Relaxed structures: Pnma GdAlO3(110) on Cmc21 Al4CO4(110)

1 cell of GdAlO3(110) on 1 of Al4CO4(110), with [001] along [1-10]; the film is strained by −0.2% and −1.7% in the plane and +0.9% along its normal. The learned potential PET-MAD placed the film on the substrate, for up to three pairs of terminations. DFT then relaxed up to 6 Å on each side of the interface, with the rest of the substrate held and the rest of the film rigid, and the same atoms of each slab alone.

The interface (50 Al, 8 C, 18 Gd and 86 O atoms), relaxed in r2SCAN+rVV10:
162
Lattice="5.126 0 0 0 9.0732 0 0 0 53.76" pbc="T T F"
O 0.474 2.805 7.296
Al 4.39 1.924 8.12
Al 1.533 3.632 8.32
O 4.766 0.342 8.584
C 3.118 2.967 9.108
O 0.58 4.894 9.151
O 3.067 6.008 9.251
Al 3.996 4.625 9.725
Al 1.474 6.336 9.697
Al 4.904 9.049 10.259
Al 2.468 1.869 10.549
O 3.256 0.305 10.934
O 0.736 1.397 10.956
C 0.732 7.489 10.964
O 4.222 4.814 11.518
Al 2.175 8.342 11.934
O 2.462 2.725 12.124
Al 4.776 6.43 12.107
Al 0.98 1.893 12.707
O 3.298 7.243 12.7
Al 3.605 3.798 12.891
O 1.604 0.299 13.317
C 5.036 2.943 13.868
O 2.533 4.835 13.943
O 5.043 5.942 13.873
Al 3.314 6.432 14.289
Al 0.853 4.527 14.504
Al 1.713 9.064 15.084
Al 4.379 1.895 15.3
O 0.034 0.299 15.646
O 2.65 1.405 15.716
C 2.657 7.48 15.72
O 0.963 4.835 16.272
Al 4.091 8.337 16.688
O 4.395 2.708 16.893
Al 1.576 6.432 16.867
O 0.093 7.245 17.448
Al 2.912 1.895 17.474
Al 0.397 3.8 17.653
O 3.525 0.299 18.069
C 1.831 2.943 18.62
O 1.838 5.942 18.625
O 4.454 4.835 18.695
Al 0.11 6.432 19.041
Al 2.775 4.527 19.257
Al 3.635 9.064 19.837
Al 1.174 1.895 20.052
O 1.955 0.299 20.398
O 4.572 1.405 20.468
C 4.578 7.48 20.473
O 2.919 4.762 21.023
Al 0.882 8.332 21.447
Al 3.507 6.392 21.541
O 1.188 2.676 21.673
O 2.021 7.198 22.11
Al 4.833 1.857 22.279
Al 2.352 3.734 22.432
O 0.324 0.258 22.881
O 3.843 5.948 23.263
O 1.317 4.836 23.427
C 3.765 2.896 23.481
Al 2.144 6.433 23.701
Al 4.727 4.532 23.909
Al 0.603 0.104 24.669
Al 3.078 2.05 25.105
O 1.353 1.657 25.186
C 1.671 7.517 25.159
O 4.081 0.502 25.494
O 4.801 4.854 25.632
Al 0.638 6.234 26.165
Al 3.075 8.267 26.283
O 3.189 2.947 26.749
Gd 0.416 2.941 26.884
O 4.674 7.408 27.075
O 1.431 5.044 27.337
O 2.049 0.054 27.477
Al 2.841 4.168 28.126
Al 0.436 8.628 28.25
O 5.109 1.263 28.744
O 4.451 3.814 29.002
O 1.873 3.037 29.166
Gd 0.384 5.833 29.33
Gd 2.892 0.889 29.388
O 2.713 5.601 29.369
O 4.25 7.986 29.401
O 1.511 7.976 29.603
Al 0.349 2.599 30.133
Al 2.952 7.151 30.388
Gd 2.949 4.208 31.175
O 4.3 6.205 31.221
O 1.381 1.47 31.295
O 3.982 2.145 31.26
O 0.665 4.066 31.36
O 3.182 8.649 31.475
Gd 0.328 8.481 31.567
O 1.734 6.44 31.693
Al 2.842 1.039 32.462
Al 0.297 5.597 32.513
O 3.963 4.669 33.222
Gd 0.235 2.712 33.35
O 5.019 7.159 33.475
O 1.792 8.951 33.543
O 4.356 0.698 33.562
O 2.456 2.489 33.631
Gd 2.798 6.938 33.756
O 1.401 4.979 33.883
Al 2.863 4.06 34.638
Al 0.3 8.597 34.636
O 4.324 3.14 35.389
Gd 2.928 1.181 35.517
O 3.269 5.631 35.644
O 1.372 7.422 35.709
O 3.934 8.242 35.73
O 0.705 0.96 35.798
Gd 0.364 5.409 35.923
O 1.76 3.451 36.051
Al 0.299 2.531 36.805
Al 2.863 7.068 36.804
O 3.963 1.611 37.557
Gd 0.235 8.727 37.685
O 5.019 4.101 37.811
O 1.792 5.894 37.878
O 4.356 6.713 37.897
O 2.456 8.504 37.966
Gd 2.798 3.88 38.091
O 1.401 1.921 38.218
Al 2.863 1.002 38.973
Al 0.3 5.539 38.971
O 4.324 0.082 39.725
Gd 2.928 7.196 39.852
O 3.269 2.573 39.979
O 1.372 4.364 40.044
O 3.934 5.184 40.065
O 0.705 6.975 40.133
Gd 0.364 2.351 40.258
O 1.76 0.393 40.386
Al 0.279 8.537 41.139
Al 2.861 3.985 41.179
O 3.889 7.612 41.858
Gd 0.215 5.673 41.951
O 4.993 1.018 42.098
O 1.817 2.775 42.147
O 4.407 3.65 42.218
Gd 2.788 0.77 42.397
O 2.408 5.393 42.408
O 1.324 7.865 42.574
Al 0.363 2.441 43.234
Al 2.794 6.983 43.362
O 4.325 6.1 44.039
O 1.395 1.219 44.318
O 3.995 2.117 44.287
Gd 3.049 4.09 44.348
O 3.228 8.558 44.276
O 0.89 3.838 44.403
Gd 0.307 8.359 44.61
O 1.677 6.444 44.927
Al 0.345 5.346 45.18
Al 3.051 1.005 45.385
O 4.571 0.448 46.267
Gd 0.325 2.439 46.283
O 4.435 4.485 46.256
O 2.423 2.235 46.493

The strained slab of Pnma GdAlO3(110) alone (18 Al, 18 Gd and 54 O atoms), relaxed in r2SCAN+rVV10:
90
Lattice="5.126 0 0 0 9.0732 0 0 0 33.6" pbc="T T F"
O 3.248 2.681 7.147
O 1.269 0.493 7.284
Gd 0.281 2.55 7.257
O 1.176 4.558 7.303
Al 2.672 3.998 8.199
Al 0.277 8.723 8.396
O 4.06 7.663 8.688
Gd 0.297 5.714 9.016
Gd 2.698 0.951 9.213
O 4.903 1.147 9.217
O 4.309 3.753 9.245
O 1.708 2.938 9.314
O 2.542 5.535 9.282
O 1.425 7.975 9.519
Al 2.927 7.113 10.223
Al 0.236 2.579 10.352
O 4.36 6.243 11.046
Gd 2.919 4.24 11.204
O 3.27 8.693 11.204
O 1.343 1.424 11.387
O 3.919 2.212 11.432
O 0.674 4.044 11.455
Gd 0.375 8.453 11.617
O 1.794 6.472 11.699
Al 2.863 1.037 12.425
Al 0.305 5.577 12.462
O 3.966 4.639 13.218
Gd 0.238 2.683 13.345
O 5.022 7.13 13.471
O 1.795 8.922 13.538
O 4.359 0.669 13.558
O 2.459 2.459 13.627
Gd 2.801 6.909 13.752
O 1.404 4.95 13.879
Al 2.866 4.031 14.633
Al 0.303 8.568 14.632
O 4.327 3.111 15.385
Gd 2.931 1.152 15.513
O 3.272 5.602 15.639
O 1.375 7.393 15.704
O 3.937 8.213 15.726
O 0.708 0.931 15.793
Gd 0.367 5.38 15.918
O 1.763 3.421 16.047
Al 0.302 2.502 16.8
Al 2.865 7.039 16.8
O 3.966 1.581 17.553
Gd 0.238 8.698 17.681
O 5.022 4.072 17.806
O 1.795 5.864 17.873
O 4.359 6.684 17.893
O 2.459 8.474 17.962
Gd 2.801 3.851 18.087
O 1.404 1.892 18.214
Al 2.866 0.973 18.968
Al 0.303 5.51 18.967
O 4.327 0.053 19.72
Gd 2.931 7.167 19.848
O 3.272 2.544 19.974
O 1.375 4.335 20.04
O 3.937 5.154 20.061
O 0.708 6.946 20.128
Gd 0.367 2.322 20.254
O 1.763 0.363 20.382
Al 0.282 8.508 21.134
Al 2.863 3.956 21.175
Gd 0.218 5.644 21.946
O 3.892 7.583 21.854
O 4.996 0.989 22.094
O 1.82 2.746 22.142
O 4.41 3.62 22.214
Gd 2.791 0.74 22.393
O 2.41 5.364 22.404
O 1.327 7.835 22.57
Al 0.366 2.411 23.23
Al 2.797 6.954 23.357
O 4.328 6.071 24.035
O 1.398 1.19 24.314
O 3.998 2.088 24.282
Gd 3.052 4.061 24.344
O 3.231 8.529 24.272
O 0.893 3.809 24.399
Gd 0.31 8.33 24.606
O 1.68 6.414 24.922
Al 0.348 5.317 25.175
Al 3.054 0.976 25.381
O 4.574 0.419 26.263
Gd 0.328 2.409 26.279
O 4.438 4.456 26.252
O 2.426 2.206 26.489

The interface (50 Al, 8 C, 18 Gd and 86 O atoms), relaxed in r2SCAN+rVV10:
162
Lattice="5.126 0 0 0 9.0732 0 0 0 53.76" pbc="T T F"
O 0.474 2.805 7.067
Al 4.39 1.924 7.891
Al 1.533 3.632 8.091
O 4.766 0.342 8.354
C 3.118 2.967 8.879
O 0.58 4.894 8.922
O 3.067 6.008 9.022
Al 3.996 4.625 9.496
Al 1.474 6.336 9.468
Al 4.904 9.049 10.03
Al 2.468 1.869 10.32
O 3.256 0.305 10.705
O 0.736 1.397 10.727
C 0.732 7.489 10.735
O 4.222 4.814 11.289
Al 2.175 8.342 11.705
O 2.462 2.725 11.895
Al 4.776 6.43 11.878
Al 0.98 1.893 12.477
O 3.298 7.243 12.471
Al 3.605 3.798 12.662
O 1.604 0.299 13.088
C 5.036 2.943 13.639
O 5.043 5.942 13.643
O 2.533 4.835 13.714
Al 3.314 6.432 14.059
Al 0.853 4.527 14.275
Al 1.713 9.064 14.855
Al 4.379 1.895 15.071
O 0.034 0.299 15.416
O 2.65 1.405 15.487
C 2.657 7.48 15.491
O 0.963 4.835 16.043
Al 4.091 8.337 16.459
Al 1.576 6.432 16.637
O 4.395 2.708 16.664
Al 2.912 1.895 17.245
O 0.093 7.245 17.219
Al 0.397 3.8 17.424
O 3.525 0.299 17.84
C 1.831 2.943 18.391
O 1.838 5.942 18.396
O 4.454 4.835 18.466
Al 0.11 6.432 18.812
Al 2.775 4.527 19.027
Al 3.635 9.064 19.608
Al 1.174 1.895 19.823
O 1.955 0.299 20.169
O 4.572 1.405 20.239
C 4.578 7.48 20.244
O 2.887 4.824 20.797
Al 0.901 8.319 21.202
O 1.166 2.729 21.419
Al 3.487 6.433 21.385
Al 4.843 1.866 22.017
O 2.012 7.238 22
Al 2.296 3.816 22.188
O 0.401 0.289 22.57
O 3.766 5.931 23.114
C 3.709 2.897 23.183
O 1.245 4.855 23.229
Al 2.069 6.445 23.619
Al 4.671 4.52 23.749
Al 2.887 1.661 24.374
Al 0.485 9.03 24.352
O 3.829 0.153 24.6
O 1.253 1.463 24.923
C 1.489 7.477 25.139
O 4.688 4.796 25.465
Al 3.086 8.322 25.997
Al 0.368 6.247 26.2
Gd 5.121 3.001 26.838
O 4.281 7.337 26.947
O 3.597 0.658 27.079
O 2.139 3.01 27.133
O 0.906 5.231 27.528
Al 4.685 8.708 28.204
Al 2.322 4.405 28.304
O 3.958 3.571 28.777
Gd 2.462 1.513 28.926
O 0.199 1.292 28.962
O 0.79 7.814 29.194
O 2.768 5.845 29.273
O 3.407 8.544 29.396
Gd 4.965 5.747 29.485
O 1.325 3.651 29.621
Al 2.315 7.368 30.238
Al 4.94 2.834 30.277
O 3.463 1.928 30.961
Gd 4.843 8.991 31.19
O 4.544 4.352 31.328
O 1.243 6.251 31.382
O 3.817 6.949 31.422
O 1.938 8.802 31.472
Gd 2.304 4.227 31.6
O 0.864 2.141 31.68
Al 2.338 1.282 32.437
Al 4.906 5.831 32.477
O 3.806 0.367 33.213
Gd 2.409 7.483 33.34
O 2.751 2.857 33.466
O 0.852 4.65 33.533
O 3.414 5.469 33.553
O 0.188 7.26 33.622
Gd 4.972 2.636 33.746
O 1.242 0.677 33.874
Al 2.343 4.295 34.627
Al 4.907 8.831 34.628
O 3.446 7.911 35.38
Gd 4.842 5.952 35.508
O 4.501 1.329 35.634
O 1.272 3.12 35.699
O 3.836 3.94 35.72
O 1.938 5.731 35.788
Gd 2.279 1.107 35.913
O 0.884 8.222 36.042
Al 4.907 2.766 36.795
Al 2.344 7.303 36.795
O 3.806 6.382 37.548
Gd 2.409 4.425 37.676
O 2.751 8.873 37.801
O 0.852 1.592 37.868
O 3.414 2.411 37.888
O 0.188 4.202 37.957
Gd 4.972 8.652 38.082
O 1.242 6.692 38.209
Al 2.343 1.237 38.962
Al 4.907 5.773 38.963
O 3.446 4.854 39.715
Gd 4.842 2.894 39.843
O 1.272 0.062 40.035
O 4.501 7.344 39.969
O 3.836 0.882 40.056
O 1.938 2.674 40.123
Gd 2.279 7.123 40.249
O 0.884 5.164 40.377
Al 2.359 4.246 41.123
Al 4.908 8.766 41.153
O 3.85 3.346 41.798
Gd 2.397 1.317 41.935
O 2.771 5.804 42.138
O 0.868 7.618 42.218
O 3.413 8.392 42.243
O 0.204 1.143 42.262
Gd 4.973 5.629 42.352
O 1.257 3.609 42.527
Al 4.892 2.695 43.196
Al 2.352 7.265 43.429
O 3.369 1.865 43.866
O 4.439 4.24 44.241
Gd 4.846 8.943 44.209
O 1.298 6.01 44.359
O 3.926 6.863 44.409
Gd 2.238 3.992 44.488
O 1.9 8.746 44.504
O 0.804 2.088 44.694
Al 2.482 1.189 45.316
Al 4.926 5.695 45.26
O 4.022 0.606 46.102
O 2.554 2.748 46.334
Gd 4.776 2.716 46.51
O 5.092 4.83 46.715

The strained slab of Pnma GdAlO3(110) alone (18 Al, 18 Gd and 54 O atoms), relaxed in r2SCAN+rVV10:
90
Lattice="5.126 0 0 0 9.0732 0 0 0 33.6" pbc="T T F"
O 4.729 0.607 6.823
Gd 4.993 2.753 7.034
O 2.137 2.708 7.23
O 0.684 4.874 7.448
Al 2.191 4.267 8.248
Al 4.89 8.85 8.286
O 3.851 3.415 8.887
Gd 2.422 1.445 9.101
O 2.736 5.778 9.113
O 0.808 7.739 9.149
O 3.427 8.481 9.207
O 0.18 1.263 9.294
Gd 4.961 5.631 9.349
O 1.281 3.598 9.676
Al 2.335 7.29 10.149
Al 4.907 2.792 10.376
O 3.438 1.896 11.063
Gd 4.848 8.917 11.225
O 4.517 4.335 11.334
O 1.235 6.221 11.341
O 3.788 6.909 11.369
O 1.96 8.79 11.401
Gd 2.286 4.196 11.611
O 0.852 2.124 11.75
Al 4.893 5.794 12.44
Al 2.33 1.257 12.461
O 3.794 0.332 13.213
Gd 2.396 7.448 13.34
O 2.738 2.822 13.466
O 0.84 4.614 13.533
O 3.402 5.434 13.553
O 0.175 7.225 13.622
Gd 4.959 2.601 13.746
O 1.23 0.642 13.874
Al 2.331 4.26 14.626
Al 4.895 8.796 14.628
O 3.433 7.876 15.38
Gd 4.83 5.917 15.508
O 4.488 1.294 15.634
O 1.26 3.085 15.699
O 3.823 3.905 15.72
O 1.926 5.696 15.788
Gd 2.267 1.072 15.914
O 0.871 8.187 16.042
Al 4.895 2.731 16.795
Al 2.332 7.268 16.795
O 3.794 6.347 17.548
Gd 2.396 4.39 17.676
O 2.738 8.837 17.801
O 0.84 1.557 17.868
O 3.402 2.376 17.888
O 0.175 4.167 17.957
Gd 4.959 8.616 18.082
O 1.23 6.657 18.209
Al 2.331 1.202 18.962
Al 4.895 5.738 18.963
O 3.433 4.818 19.715
Gd 4.83 2.859 19.843
O 1.26 0.027 20.035
O 4.488 7.309 19.969
O 3.823 0.847 20.055
O 1.926 2.638 20.123
Gd 2.267 7.087 20.249
O 0.871 5.129 20.377
Al 2.346 4.21 21.123
Al 4.896 8.731 21.153
O 3.838 3.311 21.798
Gd 2.385 1.282 21.935
O 2.759 5.769 22.138
O 0.856 7.582 22.218
O 3.4 8.356 22.243
O 0.192 1.108 22.262
Gd 4.961 5.594 22.352
O 1.244 3.574 22.526
Al 4.88 2.659 23.196
Al 2.34 7.23 23.429
O 3.357 1.83 23.866
O 4.426 4.205 24.24
Gd 4.833 8.908 24.209
O 1.285 5.975 24.359
O 3.914 6.827 24.409
Gd 2.225 3.957 24.488
O 1.887 8.711 24.504
O 0.792 2.053 24.694
Al 2.47 1.154 25.316
Al 4.914 5.66 25.26
O 4.009 0.571 26.102
O 2.542 2.713 26.334
Gd 4.763 2.68 26.51
O 5.079 4.795 26.715
